Relaxed structures: P6/mmm YCu5(0001) on F-43m GaSb(111)A

3 cells of YCu5(0001) on 4 of GaSb(111)A, with [01-10] along [10-1]; the film is strained by −0.1% and −0.1% in the plane and +0.3% along its normal. The learned potential PET-MAD placed the film on the substrate, for up to three pairs of terminations. DFT then relaxed up to 6 Å on each side of the interface, with the rest of the substrate held and the rest of the film rigid, and the same atoms of each slab alone.

The interface (45 Cu, 28 Ga, 28 Sb and 9 Y atoms), relaxed in r2SCAN+rVV10:
110
Lattice="8.6404 0 0 -4.3202 7.4828 0 0 0 50.4" pbc="T T F"
Ga 6.496 1.234 7.691
Sb -2.151 6.231 8.808
Sb -0.083 2.436 9.074
Sb 4.427 2.434 9.069
Sb 2.173 6.338 9.074
Ga 2.172 3.735 9.649
Ga -2.151 3.876 9.996
Ga -4.188 7.411 9.996
Ga -0.111 7.408 9.994
Sb 2.162 3.74 12.462
Sb -2.159 3.747 12.636
Sb -4.312 7.479 12.634
Sb -0.005 7.479 12.633
Ga 2.16 1.247 13.469
Ga 6.48 1.247 13.469
Ga 0 4.989 13.469
Ga 4.32 4.989 13.469
Sb 2.16 1.247 16.115
Sb 6.48 1.247 16.115
Sb 0 4.989 16.115
Sb 4.32 4.989 16.115
Ga 0 2.494 16.997
Ga 4.32 2.494 16.997
Ga -2.16 6.236 16.997
Ga 2.16 6.236 16.997
Sb 0 2.494 19.642
Sb 4.32 2.494 19.642
Sb -2.16 6.236 19.642
Sb 2.16 6.236 19.642
Ga 0 0 20.524
Ga 4.32 0 20.524
Ga -2.16 3.741 20.524
Ga 2.16 3.741 20.524
Sb 0 0 23.17
Sb 4.32 0 23.17
Sb -2.16 3.741 23.17
Sb 2.16 3.741 23.17
Ga 2.16 1.247 24.052
Ga 6.48 1.247 24.052
Ga 0 4.989 24.052
Ga 4.32 4.989 24.052
Sb 2.102 1.222 26.687
Sb 6.535 1.215 26.686
Sb 4.312 5.049 26.687
Sb -0.009 4.993 26.76
Ga 4.318 2.494 27.224
Ga -0.007 2.512 27.674
Ga -2.161 6.235 27.669
Ga 2.141 6.231 27.673
Sb 4.308 2.495 29.827
Sb -0.021 2.275 30.396
Sb -2.394 6.364 30.377
Sb 2.334 6.354 30.396
Ga 2.212 3.705 30.849
Ga 4.287 0.089 30.855
Ga 6.381 3.716 30.855
Y -0.021 4.994 32.615
Y 4.321 7.476 32.662
Cu 2.857 0.021 32.827
Cu 5.76 0.018 32.814
Cu 1.446 2.477 32.826
Cu 7.178 2.476 32.814
Cu 2.893 4.983 32.827
Cu 5.725 4.988 32.828
Y 4.308 2.495 33.122
Cu 2.128 1.232 34.812
Cu 6.489 1.235 34.816
Cu -0.014 2.495 34.803
Cu -2.148 3.751 34.83
Cu 2.108 3.764 34.833
Cu 4.311 5.013 34.813
Cu -2.151 6.224 34.809
Cu 2.146 6.237 34.803
Cu -0.009 7.457 34.83
Cu 2.855 0.005 36.82
Cu 1.426 2.475 36.817
Cu 7.198 2.489 36.818
Y -0.012 4.988 36.79
Cu 2.884 4.999 36.817
Cu 5.737 4.997 36.82
Cu 1.436 7.477 36.818
Y 4.306 2.495 36.869
Y 4.312 7.48 36.883
Cu 2.149 1.246 38.829
Cu 6.467 1.248 38.831
Cu -0.011 2.493 38.829
Cu 2.147 3.742 38.831
Cu 6.469 3.741 38.829
Cu 4.309 4.987 38.829
Cu -2.174 6.236 38.831
Cu 2.149 6.235 38.829
Cu -0.011 7.481 38.829
Cu 2.872 0.002 40.815
Cu 5.749 0 40.816
Cu 1.428 2.495 40.816
Cu 7.192 2.496 40.815
Cu 2.872 4.99 40.815
Cu 5.749 4.989 40.816
Y 8.629 0 40.891
Y 4.309 2.494 40.891
Y -0.012 4.988 40.891
Cu 2.146 1.247 42.762
Cu 6.463 1.251 42.762
Cu -0.014 2.49 42.764
Cu 2.143 3.745 42.762
Cu 6.466 3.741 42.762
Cu 4.306 4.984 42.764
Cu -2.177 6.239 42.762
Cu 2.146 6.235 42.762
Cu -0.014 7.478 42.764

The strained slab of P6/mmm YCu5(0001) alone (45 Cu and 9 Y atoms), relaxed in r2SCAN+rVV10:
54
Lattice="8.6404 0 0 -4.3202 7.4828 0 0 0 23.04" pbc="T T F"
Cu 5.754 0.006 6.555
Cu 1.434 2.501 6.555
Cu 7.183 2.482 6.555
Cu 2.863 4.977 6.555
Cu 5.754 4.995 6.555
Cu -1.457 7.471 6.555
Y 4.309 2.492 6.718
Y -0.011 4.986 6.718
Y 4.309 7.48 6.718
Cu 2.148 1.244 8.556
Cu 6.468 1.244 8.557
Cu -0.012 2.491 8.556
Cu 2.148 3.738 8.557
Cu 6.468 3.738 8.556
Cu 4.308 4.985 8.556
Cu -2.172 6.233 8.557
Cu 2.148 6.232 8.556
Cu -0.012 7.479 8.556
Cu 1.427 2.488 10.559
Y 4.308 2.491 10.57
Cu 7.191 2.493 10.56
Y -0.012 4.985 10.57
Cu 2.87 4.987 10.56
Cu 5.747 4.983 10.559
Cu -1.45 7.482 10.56
Cu 1.427 7.477 10.559
Y 4.308 7.479 10.57
Cu 2.149 1.244 12.56
Cu 6.467 1.245 12.562
Cu -0.01 2.49 12.561
Cu 2.147 3.74 12.562
Cu 6.47 3.738 12.56
Cu 4.31 4.984 12.561
Cu -2.173 6.234 12.562
Cu 2.149 6.233 12.56
Cu -0.01 7.479 12.561
Cu 2.872 -0.001 14.547
Cu 1.429 2.492 14.548
Cu 7.192 2.494 14.547
Cu 2.872 4.988 14.547
Cu 5.749 4.987 14.548
Cu 1.429 7.481 14.548
Y 4.309 2.491 14.622
Y -0.011 4.986 14.622
Y 4.309 7.48 14.622
Cu 2.146 1.244 16.494
Cu 6.464 1.248 16.493
Cu -0.013 2.487 16.495
Cu 2.143 3.742 16.493
Cu 6.466 3.739 16.494
Cu 4.307 4.981 16.495
Cu -2.177 6.237 16.493
Cu 2.146 6.233 16.494
Cu -0.013 7.476 16.495

The interface (45 Cu, 28 Ga, 28 Sb and 9 Y atoms), relaxed in r2SCAN+rVV10:
110
Lattice="8.6404 0 0 -4.3202 7.4828 0 0 0 48" pbc="T T F"
Ga 6.496 1.234 6.588
Sb -2.151 6.231 7.704
Sb -0.083 2.436 7.971
Sb 4.427 2.434 7.965
Sb 2.173 6.338 7.971
Ga 2.172 3.735 8.546
Ga -2.151 3.876 8.893
Ga -4.188 7.411 8.893
Ga -0.111 7.408 8.891
Sb 2.162 3.74 11.359
Sb -2.159 3.747 11.533
Sb -4.312 7.479 11.531
Sb -0.005 7.479 11.53
Ga 2.16 1.247 12.366
Ga 6.48 1.247 12.366
Ga 0 4.989 12.366
Ga 4.32 4.989 12.366
Sb 2.16 1.247 15.012
Sb 6.48 1.247 15.012
Sb 0 4.989 15.012
Sb 4.32 4.989 15.012
Ga 0 2.494 15.893
Ga 4.32 2.494 15.893
Ga -2.16 6.236 15.893
Ga 2.16 6.236 15.893
Sb 0 2.494 18.539
Sb 4.32 2.494 18.539
Sb -2.16 6.236 18.539
Sb 2.16 6.236 18.539
Ga 0 0 19.421
Ga 4.32 0 19.421
Ga -2.16 3.741 19.421
Ga 2.16 3.741 19.421
Sb 0 0 22.067
Sb 4.32 0 22.067
Sb -2.16 3.741 22.067
Sb 2.16 3.741 22.067
Ga 2.16 1.247 22.948
Ga 6.48 1.247 22.948
Ga 0 4.989 22.948
Ga 4.32 4.989 22.948
Sb 6.539 1.183 25.581
Sb 2.198 1.306 25.585
Sb 0.012 5.005 25.632
Sb 4.33 4.995 25.58
Ga 4.422 2.498 26.396
Ga -2.165 6.288 26.395
Ga 0.006 2.503 26.468
Ga 2.186 6.197 26.577
Sb -2.681 6.698 28.994
Sb -0.411 2.372 29.133
Sb 4.513 2.558 29.08
Sb 2.327 6.191 29.311
Ga -0.133 7.408 29.413
Ga 2.05 3.44 29.588
Ga -1.743 4.56 30.3
Cu 0.438 1.093 31.389
Cu 0.422 6.052 31.436
Cu 4.736 6.077 31.39
Cu -1.738 7.288 31.448
Cu 4.74 1.124 31.511
Cu 6.911 2.326 31.531
Cu 0.426 3.575 31.498
Cu 4.799 3.612 31.472
Cu 2.606 4.797 31.548
Y 2.583 2.357 33.347
Y 2.597 7.338 33.341
Y -1.734 4.824 33.407
Cu -3.183 7.342 33.428
Cu -0.3 7.323 33.442
Cu -0.264 2.308 33.494
Cu 5.454 2.323 33.502
Cu 1.128 4.851 33.487
Cu 4.061 4.854 33.468
Cu -1.733 7.333 35.445
Cu 0.436 1.084 35.477
Cu 4.751 1.08 35.472
Cu 6.914 2.33 35.475
Cu 0.44 3.583 35.473
Cu 4.757 3.593 35.47
Cu 2.595 4.837 35.459
Cu 0.418 6.084 35.46
Cu 4.743 6.094 35.463
Y 2.591 2.342 37.426
Y -1.729 4.836 37.426
Y 2.591 7.331 37.426
Cu -0.288 2.342 37.472
Cu 5.472 2.342 37.471
Cu 1.151 4.837 37.471
Cu 4.032 4.836 37.472
Cu -3.169 7.331 37.471
Cu -0.288 7.331 37.472
Cu 0.431 1.094 39.475
Cu 4.75 1.094 39.476
Cu 6.911 2.342 39.474
Cu 0.43 3.588 39.476
Cu 4.752 3.589 39.475
Cu 2.591 4.837 39.474
Cu 0.431 6.083 39.475
Cu 4.75 6.083 39.476
Cu -1.729 7.331 39.474
Y 2.588 2.34 41.267
Y -1.732 4.834 41.267
Y 2.588 7.328 41.267
Cu -0.291 2.34 41.494
Cu 5.47 2.342 41.491
Cu 1.15 4.837 41.491
Cu 4.03 4.834 41.494
Cu -3.171 7.331 41.491
Cu -0.291 7.328 41.494

The strained slab of P6/mmm YCu5(0001) alone (45 Cu and 9 Y atoms), relaxed in r2SCAN+rVV10:
54
Lattice="8.6404 0 0 -4.3202 7.4828 0 0 0 23.04" pbc="T T F"
Cu 0.432 1.11 6.52
Cu 4.753 1.11 6.535
Cu 6.912 2.358 6.52
Cu 0.433 3.604 6.535
Cu 4.752 3.604 6.52
Cu 2.592 4.853 6.52
Cu 0.432 6.099 6.52
Cu 4.753 6.098 6.535
Cu -1.728 7.347 6.52
Y 2.592 2.358 8.335
Y -1.728 4.852 8.335
Y 2.592 7.346 8.336
Cu -0.293 2.348 8.487
Cu 5.477 2.367 8.487
Cu 4.027 4.842 8.487
Cu 1.158 4.861 8.487
Cu -0.294 7.337 8.487
Cu -3.163 7.356 8.487
Cu 0.432 1.11 10.472
Cu 4.753 1.11 10.464
Cu 6.913 2.357 10.472
Cu 0.432 3.604 10.464
Cu 4.752 3.605 10.472
Cu 2.592 4.851 10.472
Cu 0.432 6.099 10.472
Cu 4.752 6.099 10.464
Cu -1.728 7.346 10.472
Y 2.591 2.357 12.425
Y -1.729 4.851 12.425
Y 2.591 7.345 12.425
Cu -0.288 2.357 12.472
Cu 5.472 2.357 12.471
Cu 1.152 4.851 12.471
Cu 4.033 4.851 12.472
Cu -3.168 7.346 12.471
Cu -0.288 7.345 12.472
Cu 0.432 1.109 14.474
Cu 4.751 1.109 14.475
Cu 6.912 2.357 14.474
Cu 0.431 3.603 14.475
Cu 4.752 3.604 14.474
Cu 2.592 4.852 14.474
Cu 0.432 6.098 14.474
Cu 4.751 6.098 14.475
Cu -1.729 7.346 14.474
Y 2.588 2.355 16.267
Y -1.732 4.849 16.267
Y 2.588 7.343 16.267
Cu -0.29 2.354 16.494
Cu 5.471 2.357 16.491
Cu 4.03 4.849 16.494
Cu 1.15 4.851 16.491
Cu -3.17 7.346 16.491
Cu -0.29 7.343 16.494

The interface (45 Cu, 28 Ga, 28 Sb and 9 Y atoms), relaxed in r2SCAN+rVV10:
110
Lattice="8.6404 0 0 -4.3202 7.4828 0 0 0 48" pbc="T T F"
Sb 4.328 2.41 6.665
Sb -2.087 6.268 6.67
Sb 2.109 6.266 6.675
Ga 2.681 4.026 7.893
Ga 5.975 4.029 7.893
Ga 4.331 6.895 7.895
Ga 0.008 7.478 7.867
Sb 0.008 0.006 10.487
Sb -2.148 3.733 10.488
Sb 2.162 3.735 10.488
Sb 0.007 7.478 10.514
Ga 2.177 1.242 11.382
Ga 6.477 1.24 11.381
Ga 0.006 4.994 11.381
Ga 4.328 4.988 11.397
Sb 2.16 1.247 14.039
Sb 6.48 1.247 14.039
Sb 0 4.989 14.039
Sb 4.32 4.989 14.039
Ga 0 2.494 14.921
Ga 4.32 2.494 14.921
Ga -2.16 6.236 14.921
Ga 2.16 6.236 14.921
Sb 0 2.494 17.567
Sb 4.32 2.494 17.567
Sb -2.16 6.236 17.567
Sb 2.16 6.236 17.567
Ga 0 0 18.448
Ga 4.32 0 18.448
Ga -2.16 3.741 18.448
Ga 2.16 3.741 18.448
Sb 0 0 21.094
Sb 4.32 0 21.094
Sb -2.16 3.741 21.094
Sb 2.16 3.741 21.094
Ga 2.16 1.247 21.976
Ga 6.48 1.247 21.976
Ga 0 4.989 21.976
Ga 4.32 4.989 21.976
Sb 2.16 1.247 24.621
Sb 6.48 1.247 24.621
Sb 0 4.989 24.621
Sb 4.32 4.989 24.621
Ga 4.331 2.48 25.414
Ga -2.15 6.231 25.544
Ga 2.146 6.263 25.468
Ga -0.008 2.491 25.556
Sb 4.543 2.078 28.03
Sb 2.14 6.359 28.103
Sb -2.211 6.124 28.23
Sb 0.093 2.426 28.251
Ga 2.381 3.727 28.287
Ga 6.497 3.619 29.174
Ga 4.326 7.457 29.336
Ga -0.123 7.13 29.537
Sb 3.619 3.868 30.593
Cu -0.635 3.744 31.273
Cu -2.761 5.033 31.304
Cu 5.844 0.032 31.377
Cu 1.52 0.06 31.362
Cu 3.704 1.268 31.398
Cu 1.52 2.53 31.389
Cu 5.855 2.539 31.383
Cu 1.45 5.066 31.424
Cu 3.706 6.343 31.424
Y -0.594 1.25 33.142
Y -0.597 6.311 33.117
Cu 2.249 1.249 33.392
Cu 5.209 1.304 33.4
Cu -2.012 3.807 33.365
Cu 0.757 3.762 33.356
Cu -3.424 6.22 33.395
Cu 2.278 6.274 33.402
Y 3.704 3.742 33.559
Cu 1.574 0.016 35.385
Cu 5.894 0.026 35.379
Cu 3.728 1.267 35.37
Cu 1.544 2.516 35.366
Cu 5.918 2.519 35.386
Cu -0.591 3.765 35.376
Cu -2.728 5.012 35.391
Cu 1.541 5.015 35.373
Cu 3.735 6.253 35.372
Y -0.594 1.272 37.339
Y 3.726 3.767 37.339
Y -0.594 6.261 37.339
Cu 2.287 1.273 37.384
Cu 5.167 1.272 37.385
Cu -2.034 3.767 37.384
Cu 0.847 3.767 37.385
Cu -3.473 6.261 37.385
Cu 2.287 6.261 37.384
Cu 1.565 0.025 39.389
Cu 5.887 0.025 39.388
Cu 3.726 1.273 39.387
Cu 1.566 2.519 39.388
Cu 5.886 2.519 39.389
Cu -0.594 3.767 39.387
Cu -2.754 5.013 39.388
Cu 1.566 5.013 39.389
Cu 3.726 6.261 39.387
Y -0.597 1.27 41.181
Y 3.723 3.765 41.181
Y -0.597 6.259 41.181
Cu 2.285 1.273 41.404
Cu 5.165 1.27 41.407
Cu -2.035 3.767 41.404
Cu 0.844 3.764 41.407
Cu -3.476 6.259 41.407
Cu 2.285 6.261 41.404
